Relaxed crystal structures

Ba2Ag2HfSe5 (C2/m), relaxed in HSE06:
{"group": "C2/m", "cell": {"a": 13.791, "b": 4.152, "c": 10.885, "beta": 119.96}, "sites": [["Ag", "4i", 0.3509, 0, 0.5843], ["Ba", "4i", 0.1557, 0, 0.7424], ["Hf", "2a", 0, 0, 0], ["Se", "2d", 0, 0.5, 0.5], ["Se", "4i", 0.1626, 0, 0.2718], ["Se", "4i", 0.3948, 0, 0.0501]]}

Ba2Cu2HfSe5 (C2/m), relaxed in HSE06:
{"group": "C2/m", "cell": {"a": 14.098, "b": 4.131, "c": 9.692, "beta": 116.09}, "sites": [["Cu", "4i", 0.4475, 0, 0.7102], ["Ba", "4i", 0.1745, 0, 0.7042], ["Hf", "2a", 0, 0, 0], ["Se", "2d", 0, 0.5, 0.5], ["Se", "4i", 0.1461, 0, 0.2934], ["Se", "4i", 0.3883, 0, 0.0507]]}

Li2Ba2HfSe5 (C2/m), relaxed in HSE06:
{"group": "C2/m", "cell": {"a": 14.155, "b": 4.167, "c": 10.226, "beta": 118.76}, "sites": [["Li", "4i", 0.4293, 0, 0.6803], ["Ba", "4i", 0.1722, 0, 0.7262], ["Hf", "2a", 0, 0, 0], ["Se", "2d", 0, 0.5, 0.5], ["Se", "4i", 0.1532, 0, 0.2815], ["Se", "4i", 0.3974, 0, 0.0595]]}
